Relaxed structures: KCN

In KCN, every K atom was replaced by Li, Na or Rb. Each began in the structure of KCN, and the atoms and the lattice relaxed within its symmetry.

KCN (Pmmn), relaxed in HSE06 (VASP):
{"group": "Pmmn", "origin": 2, "cell": {"a": 4.236, "b": 6.175, "c": 5.307}, "sites": [["C", "2b", 0.25, 0.75, 0.3601], ["K", "2a", 0.25, 0.25, 0.2243], ["N", "2b", 0.25, 0.75, 0.1396]]}

KCN (Pmmn), relaxed in r2SCAN (VASP):
{"group": "Pmmn", "origin": 2, "cell": {"a": 4.194, "b": 6.07, "c": 5.303}, "sites": [["C", "2b", 0.25, 0.75, 0.3625], ["K", "2a", 0.25, 0.25, 0.2227], ["N", "2b", 0.25, 0.75, 0.141]]}

KCN (Pmmn), relaxed in vdW-DF-cx (SIESTA):
{"group": "Pmmn", "origin": 2, "cell": {"a": 4.194, "b": 6.083, "c": 5.306}, "sites": [["C", "2b", 0.25, 0.75, 0.3591], ["K", "2a", 0.25, 0.25, 0.2268], ["N", "2b", 0.25, 0.75, 0.1318]]}

LiCN (Pmmn), unstable to distortion according to a learned potential, relaxed in HSE06 (VASP):
{"group": "Pmmn", "origin": 2, "cell": {"a": 3.191, "b": 5.081, "c": 4.452}, "sites": [["C", "2b", 0.25, 0.75, 0.3891], ["Li", "2a", 0.25, 0.25, 0.1956], ["N", "2b", 0.25, 0.75, 0.1266]]}

LiCN (Pmmn), unstable to distortion according to a learned potential, relaxed in r2SCAN (VASP):
{"group": "Pmmn", "origin": 2, "cell": {"a": 3.173, "b": 4.96, "c": 4.451}, "sites": [["C", "2b", 0.25, 0.75, 0.3916], ["Li", "2a", 0.25, 0.25, 0.1962], ["N", "2b", 0.25, 0.75, 0.1281]]}

LiCN (Pmmn), unstable to distortion according to a learned potential, relaxed in vdW-DF-cx (SIESTA):
{"group": "Pmmn", "origin": 2, "cell": {"a": 3.192, "b": 4.9, "c": 4.512}, "sites": [["C", "2b", 0.25, 0.75, 0.3963], ["Li", "2a", 0.25, 0.25, 0.1997], ["N", "2b", 0.25, 0.75, 0.129]]}

NaCN (Pmmn), relaxed in HSE06 (VASP):
{"group": "Pmmn", "origin": 2, "cell": {"a": 3.64, "b": 5.498, "c": 4.856}, "sites": [["C", "2b", 0.25, 0.75, 0.376], ["N", "2b", 0.25, 0.75, 0.1352], ["Na", "2a", 0.25, 0.25, 0.2148]]}

NaCN (Pmmn), relaxed in PBEsol (VASP):
{"group": "Pmmn", "origin": 2, "cell": {"a": 3.586, "b": 5.411, "c": 4.854}, "sites": [["C", "2b", 0.25, 0.75, 0.3771], ["N", "2b", 0.25, 0.75, 0.1342], ["Na", "2a", 0.25, 0.25, 0.2183]]}

NaCN (Pmmn), relaxed in r2SCAN (VASP):
{"group": "Pmmn", "origin": 2, "cell": {"a": 3.6, "b": 5.377, "c": 4.841}, "sites": [["C", "2b", 0.25, 0.75, 0.3777], ["N", "2b", 0.25, 0.75, 0.1353], ["Na", "2a", 0.25, 0.25, 0.2142]]}

NaCN (Pmmn), relaxed in vdW-DF-cx (SIESTA):
{"group": "Pmmn", "origin": 2, "cell": {"a": 3.631, "b": 5.42, "c": 4.892}, "sites": [["C", "2b", 0.25, 0.75, 0.3779], ["N", "2b", 0.25, 0.75, 0.1316], ["Na", "2a", 0.25, 0.25, 0.221]]}

RbCN (Pmmn), relaxed in HSE06 (VASP):
{"group": "Pmmn", "origin": 2, "cell": {"a": 4.509, "b": 6.506, "c": 5.494}, "sites": [["C", "2b", 0.25, 0.75, 0.3525], ["N", "2b", 0.25, 0.75, 0.1394], ["Rb", "2a", 0.25, 0.25, 0.2283]]}

RbCN (Pmmn), relaxed in vdW-DF-cx (SIESTA):
{"group": "Pmmn", "origin": 2, "cell": {"a": 4.444, "b": 6.372, "c": 5.468}, "sites": [["C", "2b", 0.25, 0.75, 0.3567], ["N", "2b", 0.25, 0.75, 0.1359], ["Rb", "2a", 0.25, 0.25, 0.2291]]}

RbCN (Pmmn), held on the lattice of KCN, relaxed in HSE06 (VASP):
{"group": "Pmmn", "origin": 2, "cell": {"a": 4.236, "b": 6.176, "c": 5.307}, "sites": [["C", "2b", 0.25, 0.75, 0.3727], ["N", "2b", 0.25, 0.75, 0.1525], ["Rb", "2a", 0.25, 0.25, 0.2184]]}

RbCN (Pmmn), held on the lattice of KCN, relaxed in r2SCAN (VASP):
{"group": "Pmmn", "origin": 2, "cell": {"a": 4.193, "b": 6.069, "c": 5.303}, "sites": [["C", "2b", 0.25, 0.75, 0.3837], ["N", "2b", 0.25, 0.75, 0.1626], ["Rb", "2a", 0.25, 0.25, 0.2087]]}

RbCN (Pmmn), held on the lattice of KCN, relaxed in vdW-DF-cx (SIESTA):
{"group": "Pmmn", "origin": 2, "cell": {"a": 4.194, "b": 6.083, "c": 5.305}, "sites": [["C", "2b", 0.25, 0.75, 0.3718], ["N", "2b", 0.25, 0.75, 0.1449], ["Rb", "2a", 0.25, 0.25, 0.2214]]}
